Relaxed structures: Fm-3m Pt(111) on P3121 IrGe4(0001)

16 cells of Pt(111) on 3 of IrGe4(0001), with [01-1] along [1-100]; the film is strained by −3.4% and −3.4% in the plane and +4.7% along its normal. The learned potential PET-MAD placed the film on the substrate, for up to three pairs of terminations. DFT then relaxed up to 6 Å on each side of the interface, with the rest of the substrate held and the rest of the film rigid, and the same atoms of each slab alone.

The interface (Ge60Ir15Pt96), relaxed in r2SCAN+rVV10:
171
Lattice="0 10.7492 0 -9.3091 -5.3746 0 0 0 40.32" pbc="T T F"
Ge -6.359 0.137 7.223
Ge -0.152 0.137 7.223
Ge -3.255 5.511 7.223
Ge -9.065 -0.278 7.279
Ge -2.859 -0.278 7.279
Ge -5.962 5.097 7.279
Ge -6.304 2.642 8.174
Ge -0.098 2.642 8.174
Ge -3.201 8.017 8.174
Ir -7.226 -1.612 8.832
Ir -4.122 3.762 8.832
Ir -1.019 9.137 8.832
Ge -3.916 1.301 9.088
Ge -7.019 6.676 9.088
Ge -0.813 6.676 9.088
Ge -4.998 -2.044 9.917
Ge -8.101 3.331 9.917
Ge -1.895 3.331 9.917
Ge -6.413 0.452 9.965
Ge -0.207 0.452 9.965
Ge -3.31 5.826 9.965
Ge -8.433 -1.418 10.915
Ge -5.33 3.957 10.915
Ge -2.227 9.331 10.915
Ir -4.244 0.026 11.314
Ir -7.347 5.401 11.314
Ir -1.141 5.401 11.314
Ge -8.337 1.413 11.628
Ge -2.131 1.413 11.628
Ge -5.234 6.787 11.628
Ge -8.116 -3.309 12.586
Ge -6.44 -0.405 12.586
Ge -5.013 2.066 12.586
Ge -3.337 4.969 12.586
Ge -1.91 7.441 12.586
Ge -0.234 10.344 12.586
Ge -3.9 -1.178 13.496
Ge -7.003 4.197 13.496
Ge -0.797 4.197 13.496
Ir -7.189 1.703 13.883
Ir -0.983 1.703 13.883
Ir -4.086 7.078 13.883
Ge -0.119 8.188 14.234
Ge -6.325 -2.615 14.255
Ge -3.23 2.772 14.269
Ge -8.545 -0.024 15.168
Ge -2.36 -0.02 15.194
Ge -5.501 5.372 15.199
Ge -2.639 5.39 15.153
Ge -5.782 0.019 15.279
Ge -8.933 5.419 15.352
Ge -0.058 2.634 15.993
Ge -6.296 2.591 16.093
Ge -3.262 7.956 16.112
Ir -7.18 -1.751 16.423
Ir -1.012 8.98 16.43
Ir -4.035 3.683 16.481
Ge -0.779 6.529 16.741
Ge -3.926 1.151 16.796
Ge -7.08 6.484 16.853
Ge -1.782 3.428 17.546
Ge -8.103 3.589 17.532
Ge -5.008 -1.809 17.595
Ge -3.261 5.837 17.796
Ge -6.369 0.823 18.436
Ge -8.2 -1.127 18.64
Ge -1.959 -1.127 18.657
Ge -5.088 3.821 18.807
Ir -1.076 5.38 18.889
Ir -4.112 0.053 19.008
Ir -7.061 5.252 19.028
Ge -5.342 7.057 19.142
Ge -9.298 -4.561 19.258
Ge -8.724 1.892 19.275
Ge -2.483 1.945 19.349
Pt -3.281 6.082 20.303
Pt -5.522 2.072 20.496
Pt -3.204 8.779 20.717
Pt -7.82 -1.935 20.893
Pt -7.824 3.436 21.049
Pt -0.883 10.048 21.034
Pt -3.217 3.454 21.092
Pt -0.989 7.349 21.107
Pt -5.503 -0.616 21.244
Pt -7.8 0.71 21.232
Pt -5.487 4.805 21.209
Pt -0.854 2.073 21.252
Pt -0.873 4.718 21.381
Pt -7.835 6.15 21.4
Pt -5.486 7.514 21.446
Pt -3.205 0.69 21.461
Pt -1.644 8.822 23.433
Pt -8.629 2.117 23.528
Pt -6.295 3.443 23.498
Pt -3.957 4.811 23.483
Pt -8.618 -3.24 23.623
Pt -6.305 -1.895 23.645
Pt -8.609 -0.56 23.641
Pt -6.278 0.794 23.562
Pt -3.99 2.128 23.609
Pt -8.628 4.772 23.605
Pt -1.657 6.139 23.567
Pt -3.922 7.482 23.571
Pt -3.963 -0.607 23.688
Pt -1.627 0.748 23.676
Pt -1.661 3.441 23.655
Pt -6.276 6.128 23.709
Pt -7.096 2.058 25.927
Pt -4.776 3.398 25.935
Pt -2.432 7.423 25.914
Pt -0.113 8.761 25.93
Pt -7.099 -3.326 26.005
Pt -4.767 -1.99 26.008
Pt -2.433 -0.658 25.984
Pt -7.099 -0.627 25.991
Pt -4.778 0.713 26.003
Pt -0.114 0.7 25.997
Pt -2.451 2.047 26.013
Pt -0.12 3.396 25.99
Pt -7.099 4.724 25.997
Pt -2.455 4.741 25.968
Pt -4.759 6.071 25.988
Pt -0.118 6.086 25.992
Pt -7.945 -2.126 28.349
Pt -5.617 -0.782 28.349
Pt -7.945 0.561 28.349
Pt -3.29 0.561 28.349
Pt -5.617 1.905 28.349
Pt -0.963 1.905 28.349
Pt -7.945 3.249 28.349
Pt -3.29 3.249 28.349
Pt -5.617 4.592 28.349
Pt -0.963 4.592 28.349
Pt -7.945 5.936 28.349
Pt -3.29 5.936 28.349
Pt -5.617 7.28 28.349
Pt -0.963 7.28 28.349
Pt -3.29 8.623 28.349
Pt -0.963 9.967 28.349
Pt -8.719 -3.471 30.713
Pt -6.391 -2.128 30.713
Pt -8.719 -0.784 30.713
Pt -4.064 -0.784 30.713
Pt -6.391 0.56 30.713
Pt -1.737 0.56 30.713
Pt -8.719 1.903 30.713
Pt -4.064 1.903 30.713
Pt -6.391 3.247 30.713
Pt -1.737 3.247 30.713
Pt -8.719 4.591 30.713
Pt -4.064 4.591 30.713
Pt -6.391 5.934 30.713
Pt -1.737 5.934 30.713
Pt -4.064 7.278 30.713
Pt -1.737 8.622 30.713
Pt -7.169 -3.471 33.125
Pt -4.842 -2.128 33.125
Pt -7.169 -0.784 33.125
Pt -2.515 -0.784 33.125
Pt -4.842 0.56 33.125
Pt -0.188 0.56 33.125
Pt -7.169 1.903 33.125
Pt -2.515 1.903 33.125
Pt -4.842 3.247 33.125
Pt -0.188 3.247 33.125
Pt -7.169 4.591 33.125
Pt -2.515 4.591 33.125
Pt -4.842 5.934 33.125
Pt -0.188 5.934 33.125
Pt -2.515 7.278 33.125
Pt -0.188 8.622 33.125

The strained slab of Fm-3m Pt(111) alone (Pt96), relaxed in r2SCAN+rVV10:
96
Lattice="0 10.7492 0 -9.3091 -5.3746 0 0 0 25.6" pbc="T T F"
Pt -9.299 -4.715 6.845
Pt -6.972 -3.372 6.845
Pt -9.299 -2.028 6.845
Pt -4.644 -2.028 6.845
Pt -6.971 -0.684 6.846
Pt -2.317 -0.684 6.845
Pt -9.299 0.66 6.845
Pt -4.644 0.66 6.846
Pt -6.971 2.003 6.845
Pt -2.317 2.004 6.845
Pt -9.299 3.347 6.845
Pt -4.644 3.347 6.843
Pt -6.971 4.69 6.845
Pt -2.317 4.69 6.844
Pt -4.644 6.034 6.845
Pt -2.317 7.378 6.845
Pt -7.954 -4.35 9.244
Pt -5.627 -3.006 9.244
Pt -7.954 -1.663 9.244
Pt -3.3 -1.663 9.244
Pt -5.627 -0.319 9.245
Pt -0.972 -0.319 9.244
Pt -7.954 1.025 9.243
Pt -3.299 1.024 9.244
Pt -5.627 2.368 9.243
Pt -0.972 2.368 9.243
Pt -7.954 3.712 9.243
Pt -3.3 3.712 9.243
Pt -5.627 5.055 9.244
Pt -0.972 5.055 9.243
Pt -3.3 6.399 9.244
Pt -0.972 7.743 9.243
Pt -9.059 -5.115 11.623
Pt -6.732 -3.772 11.623
Pt -9.059 -2.428 11.623
Pt -4.405 -2.428 11.624
Pt -6.732 -1.084 11.624
Pt -2.078 -1.084 11.623
Pt -9.059 0.259 11.623
Pt -4.405 0.259 11.624
Pt -6.732 1.603 11.623
Pt -2.078 1.603 11.623
Pt -9.059 2.947 11.623
Pt -4.405 2.946 11.623
Pt -6.732 4.29 11.623
Pt -2.077 4.29 11.623
Pt -4.405 5.634 11.623
Pt -2.077 6.978 11.623
Pt -7.809 -1.903 14.016
Pt -5.481 -0.559 14.016
Pt -7.809 0.784 14.016
Pt -3.154 0.784 14.016
Pt -5.481 2.128 14.016
Pt -0.827 2.128 14.016
Pt -7.809 3.471 14.016
Pt -3.154 3.471 14.016
Pt -5.481 4.815 14.016
Pt -0.827 4.815 14.016
Pt -7.809 6.159 14.016
Pt -3.154 6.159 14.016
Pt -5.481 7.502 14.016
Pt -0.827 7.502 14.016
Pt -3.154 8.846 14.016
Pt -0.827 10.19 14.016
Pt -8.582 -3.248 16.381
Pt -6.255 -1.905 16.381
Pt -8.582 -0.561 16.381
Pt -3.928 -0.561 16.381
Pt -6.255 0.783 16.381
Pt -1.601 0.783 16.381
Pt -8.582 2.126 16.381
Pt -3.928 2.126 16.381
Pt -6.255 3.47 16.381
Pt -1.601 3.47 16.381
Pt -8.582 4.813 16.381
Pt -3.928 4.814 16.381
Pt -6.255 6.157 16.381
Pt -1.601 6.157 16.381
Pt -3.928 7.501 16.381
Pt -1.601 8.845 16.381
Pt -7.033 -3.248 18.793
Pt -4.706 -1.905 18.793
Pt -7.033 -0.561 18.793
Pt -2.378 -0.561 18.793
Pt -4.706 0.782 18.793
Pt -0.051 0.782 18.793
Pt -7.033 2.126 18.793
Pt -2.378 2.126 18.793
Pt -4.706 3.47 18.793
Pt -0.051 3.47 18.793
Pt -7.033 4.813 18.793
Pt -2.378 4.814 18.793
Pt -4.706 6.157 18.793
Pt -0.051 6.157 18.793
Pt -2.378 7.501 18.793
Pt -0.051 8.844 18.793

The interface (Ge60Ir15Pt96), relaxed in r2SCAN+rVV10:
171
Lattice="0 10.7492 0 -9.3091 -5.3746 0 0 0 40.32" pbc="T T F"
Ge -3.766 -1.3 7.286
Ge -6.869 4.074 7.286
Ge -0.663 4.074 7.286
Ir -7.211 1.736 7.861
Ir -1.005 1.736 7.861
Ir -4.108 7.111 7.861
Ge -6.201 -2.496 8.126
Ge -9.304 2.879 8.126
Ge -3.098 2.879 8.126
Ge -5.635 0.031 8.586
Ge -8.738 5.406 8.586
Ge -2.531 5.406 8.586
Ge -8.552 -0.02 8.948
Ge -2.345 -0.02 8.948
Ge -5.449 5.355 8.948
Ge -6.343 2.627 9.889
Ge -0.137 2.627 9.889
Ge -3.24 8.002 9.889
Ir -7.18 -1.703 10.258
Ir -4.077 3.672 10.258
Ir -0.974 9.046 10.258
Ge -3.957 1.132 10.547
Ge -7.06 6.507 10.547
Ge -0.854 6.507 10.547
Ge -6.42 0.408 11.428
Ge -0.214 0.408 11.428
Ge -3.317 5.783 11.428
Ge -5.03 -2.05 11.53
Ge -8.133 3.324 11.53
Ge -1.927 3.324 11.53
Ge -8.379 -1.408 12.423
Ge -5.276 3.966 12.423
Ge -2.173 9.341 12.423
Ir -4.24 0 12.81
Ir -7.343 5.375 12.81
Ir -1.137 5.375 12.81
Ge -8.379 1.408 13.197
Ge -2.173 1.408 13.197
Ge -5.276 6.783 13.197
Ge -8.116 -3.309 14.106
Ge -6.44 -0.405 14.106
Ge -5.013 2.066 14.106
Ge -3.337 4.969 14.106
Ge -1.91 7.441 14.106
Ge -0.234 10.344 14.106
Ge -3.91 -1.179 15.037
Ge -0.83 4.21 15.029
Ge -7.05 4.287 15.101
Ir -7.161 1.747 15.354
Ir -0.962 1.711 15.4
Ir -4.061 7.082 15.426
Ge -0.124 8.188 15.716
Ge -6.329 -2.587 15.763
Ge -3.23 2.798 15.783
Ge -8.558 0.053 16.64
Ge -2.302 -0.019 16.661
Ge -5.633 0.085 16.654
Ge -5.46 5.446 16.805
Ge -2.549 5.383 16.751
Ge -8.78 5.458 16.873
Ge -9.296 -2.722 17.521
Ge -6.252 2.672 17.507
Ge -3.15 7.922 17.667
Ir -7.097 -1.612 17.88
Ir -0.881 8.972 17.925
Ir -4.009 3.678 17.975
Ge -0.723 6.538 18.433
Ge -7.055 -4.032 18.524
Ge -3.938 1.245 18.487
Ge -4.93 -1.716 19.042
Ge -7.004 0.627 19.027
Ge -1.82 3.19 19.131
Ge -7.994 3.453 19.102
Ge -3.82 5.892 19.261
Ge -1.587 -0.013 19.439
Pt -5.039 0.418 20.617
Pt -5.037 3.136 20.745
Pt -0.432 5.856 20.767
Pt -7.389 -3.629 20.895
Pt -7.414 -0.96 20.864
Pt -2.725 1.761 21.006
Pt -0.462 8.539 20.965
Pt -7.431 1.82 21.078
Pt -0.367 3.158 21.116
Pt -2.72 4.486 21.08
Pt -7.364 4.489 21.162
Pt -2.741 7.156 21.205
Pt -5.101 -2.295 21.324
Pt -2.783 -0.947 21.329
Pt -5.093 5.771 21.278
Pt -0.345 0.482 21.382
Pt -5.796 1.687 23.286
Pt -8.138 -2.345 23.415
Pt -8.152 0.337 23.369
Pt -3.497 3.03 23.438
Pt -5.85 -0.955 23.535
Pt -8.15 3.015 23.524
Pt -5.817 4.335 23.541
Pt -1.155 4.388 23.5
Pt -1.143 7.053 23.465
Pt -3.524 0.365 23.553
Pt -1.188 1.712 23.636
Pt -8.133 5.711 23.611
Pt -3.486 5.699 23.604
Pt -5.844 7.064 23.617
Pt -1.172 9.734 23.633
Pt -3.507 8.391 23.654
Pt -9.025 -3.886 25.949
Pt -6.716 -2.535 25.929
Pt -9.021 -1.203 25.87
Pt -6.708 0.151 25.871
Pt -9.019 1.467 25.866
Pt -4.389 1.489 25.868
Pt -6.696 2.808 25.873
Pt -2.057 2.824 25.941
Pt -4.369 4.155 25.912
Pt -2.031 5.502 25.916
Pt -4.393 -1.196 25.957
Pt -2.06 0.138 25.972
Pt -9.019 4.157 25.952
Pt -6.694 5.501 25.951
Pt -4.376 6.851 25.974
Pt -2.035 8.186 25.953
Pt -7.58 -4.087 28.298
Pt -5.252 -2.743 28.298
Pt -7.58 -1.399 28.298
Pt -2.925 -1.399 28.298
Pt -5.252 -0.055 28.298
Pt -0.598 -0.056 28.298
Pt -7.58 1.288 28.298
Pt -2.925 1.288 28.298
Pt -5.252 2.632 28.298
Pt -0.598 2.632 28.298
Pt -7.58 3.976 28.298
Pt -2.925 3.975 28.298
Pt -5.252 5.319 28.298
Pt -0.598 5.319 28.298
Pt -2.925 6.663 28.298
Pt -0.598 8.006 28.298
Pt -8.353 -2.744 30.663
Pt -6.026 -1.401 30.663
Pt -8.353 -0.057 30.663
Pt -3.699 -0.057 30.663
Pt -6.026 1.286 30.663
Pt -1.372 1.286 30.663
Pt -8.353 2.63 30.663
Pt -3.699 2.63 30.663
Pt -6.026 3.974 30.663
Pt -1.372 3.974 30.663
Pt -8.353 5.317 30.663
Pt -3.699 5.317 30.663
Pt -6.026 6.661 30.663
Pt -1.372 6.661 30.663
Pt -3.699 8.005 30.663
Pt -1.372 9.348 30.663
Pt -9.131 -4.088 33.074
Pt -6.804 -2.744 33.074
Pt -9.131 -1.401 33.074
Pt -4.477 -1.401 33.074
Pt -6.804 -0.057 33.074
Pt -2.15 -0.057 33.074
Pt -9.131 1.286 33.074
Pt -4.477 1.286 33.074
Pt -6.804 2.63 33.074
Pt -2.15 2.63 33.074
Pt -9.131 3.974 33.074
Pt -4.477 3.974 33.074
Pt -6.804 5.317 33.074
Pt -2.15 5.317 33.074
Pt -4.477 6.661 33.074
Pt -2.15 8.005 33.074

The interface (Ge60Ir15Pt96), relaxed in r2SCAN+rVV10:
171
Lattice="0 10.7492 0 -9.3091 -5.3746 0 0 0 40.32" pbc="T T F"
Ge -9.256 -5.18 7.084
Ge -6.153 0.194 7.084
Ge -3.05 5.569 7.084
Ge -6.269 2.762 7.792
Ge -0.063 2.762 7.792
Ge -3.166 8.137 7.792
Ir -7.17 -1.633 8.437
Ir -4.067 3.742 8.437
Ir -0.964 9.116 8.437
Ge -7.238 -4.151 8.597
Ge -4.135 1.224 8.597
Ge -1.032 6.599 8.597
Ge -5.004 -2.041 9.544
Ge -8.107 3.334 9.544
Ge -1.901 3.334 9.544
Ge -6.494 0.524 9.615
Ge -0.287 0.524 9.615
Ge -3.391 5.899 9.615
Ge -8.438 -1.441 10.483
Ge -5.335 3.933 10.483
Ge -2.232 9.308 10.483
Ir -4.248 0.016 10.918
Ir -7.351 5.39 10.918
Ir -1.145 5.39 10.918
Ge -8.386 1.428 11.25
Ge -2.18 1.428 11.25
Ge -5.283 6.802 11.25
Ge -8.129 -3.318 12.198
Ge -6.46 -0.429 12.171
Ge -5.026 2.057 12.198
Ge -3.357 4.946 12.171
Ge -1.923 7.432 12.198
Ge -0.254 10.321 12.171
Ge -3.9 -1.178 13.101
Ge -7.003 4.197 13.101
Ge -0.797 4.197 13.101
Ir -7.189 1.703 13.487
Ir -0.983 1.703 13.487
Ir -4.086 7.078 13.487
Ge -6.339 -2.586 13.875
Ge -3.236 2.788 13.875
Ge -0.133 8.163 13.875
Ge -8.557 -0.016 14.742
Ge -5.717 -0.006 14.809
Ge -2.387 0.004 14.785
Ge -8.85 5.375 14.807
Ge -5.503 5.378 14.753
Ge -2.656 5.371 14.774
Ge -0.159 2.514 15.741
Ge -6.391 2.482 15.774
Ge -3.286 7.89 15.761
Ir -4.118 3.677 16.016
Ir -7.168 -1.69 16.071
Ir -0.996 9.065 16.081
Ge -0.839 6.541 16.327
Ge -3.919 1.187 16.492
Ge -7.036 6.554 16.46
Ge -1.995 3.301 17.404
Ge -5.08 -2.01 17.497
Ge -0.262 0.382 17.511
Ge -8.211 3.328 17.486
Ge -3.452 5.754 17.451
Ge -6.5 0.408 17.57
Ge -8.572 -1.293 18.048
Ge -5.509 4.102 17.995
Ge -2.448 -1.359 18.097
Ir -1.202 5.423 18.452
Ir -4.303 0.111 18.739
Ir -7.383 5.441 18.682
Ge -8.45 1.355 19.017
Ge -2.043 1.355 19.203
Ge -5.261 6.808 19.192
Ge -2.14 7.397 19.458
Ge -7.926 -3.03 19.589
Ge -4.946 2.369 19.555
Pt -8.411 4.039 20.991
Pt -6.063 -0.012 21.148
Pt -3.763 3.985 21.143
Pt -3.754 -1.348 21.178
Pt -1.401 -0.051 21.184
Pt -1.437 2.682 21.209
Pt -6.092 5.336 21.22
Pt -1.426 5.328 21.206
Pt -3.745 6.69 21.18
Pt -6.092 -2.667 21.261
Pt -8.432 -1.327 21.412
Pt -8.394 1.33 21.378
Pt -3.711 1.274 21.429
Pt -6.156 2.679 21.547
Pt -8.465 -4.106 21.623
Pt -1.359 8.091 21.566
Pt -2.227 4.017 23.642
Pt -4.554 5.357 23.579
Pt -6.864 -1.36 23.718
Pt -4.559 -0.013 23.746
Pt -2.241 6.693 23.748
Pt -4.543 8.057 23.654
Pt -9.22 -2.698 23.829
Pt -9.217 -0.016 23.759
Pt -6.873 1.307 23.813
Pt -2.215 1.329 23.754
Pt -9.18 2.679 23.802
Pt -4.541 2.683 23.788
Pt -6.891 4.047 23.768
Pt -9.224 5.325 23.827
Pt -6.856 6.705 23.811
Pt -2.247 9.409 23.773
Pt -5.392 -1.459 26.093
Pt -7.723 -0.118 26.143
Pt -3.072 -0.111 26.14
Pt -3.065 2.588 26.118
Pt -5.387 3.929 26.125
Pt -0.753 3.928 26.128
Pt -3.075 5.266 26.061
Pt -5.375 6.609 26.093
Pt -0.745 6.6 26.138
Pt -3.074 7.948 26.126
Pt -7.712 -2.797 26.167
Pt -5.39 1.227 26.166
Pt -0.747 1.236 26.159
Pt -7.714 2.576 26.151
Pt -7.717 5.264 26.166
Pt -0.748 9.284 26.157
Pt -8.58 -4.287 28.501
Pt -6.253 -2.943 28.501
Pt -8.58 -1.6 28.501
Pt -3.925 -1.6 28.501
Pt -6.253 -0.256 28.501
Pt -1.598 -0.256 28.501
Pt -8.58 1.088 28.501
Pt -3.925 1.088 28.501
Pt -6.253 2.431 28.501
Pt -1.598 2.431 28.501
Pt -8.58 3.775 28.501
Pt -3.925 3.775 28.501
Pt -6.253 5.119 28.501
Pt -1.598 5.119 28.501
Pt -3.925 6.462 28.501
Pt -1.598 7.806 28.501
Pt -7.026 -1.601 30.866
Pt -4.699 -0.258 30.866
Pt -7.026 1.086 30.866
Pt -2.372 1.086 30.866
Pt -4.699 2.43 30.866
Pt -0.045 2.43 30.866
Pt -7.026 3.773 30.866
Pt -2.372 3.773 30.866
Pt -4.699 5.117 30.866
Pt -0.045 5.117 30.866
Pt -7.026 6.461 30.866
Pt -2.372 6.46 30.866
Pt -4.699 7.804 30.866
Pt -0.045 7.804 30.866
Pt -2.372 9.148 30.866
Pt -0.045 10.492 30.866
Pt -7.805 -2.945 33.277
Pt -5.477 -1.601 33.277
Pt -7.805 -0.258 33.277
Pt -3.15 -0.258 33.277
Pt -5.477 1.086 33.277
Pt -0.823 1.086 33.277
Pt -7.805 2.43 33.277
Pt -3.15 2.43 33.277
Pt -5.477 3.773 33.277
Pt -0.823 3.773 33.277
Pt -7.805 5.117 33.277
Pt -3.15 5.117 33.277
Pt -5.477 6.46 33.277
Pt -0.823 6.46 33.277
Pt -3.15 7.804 33.277
Pt -0.823 9.148 33.277
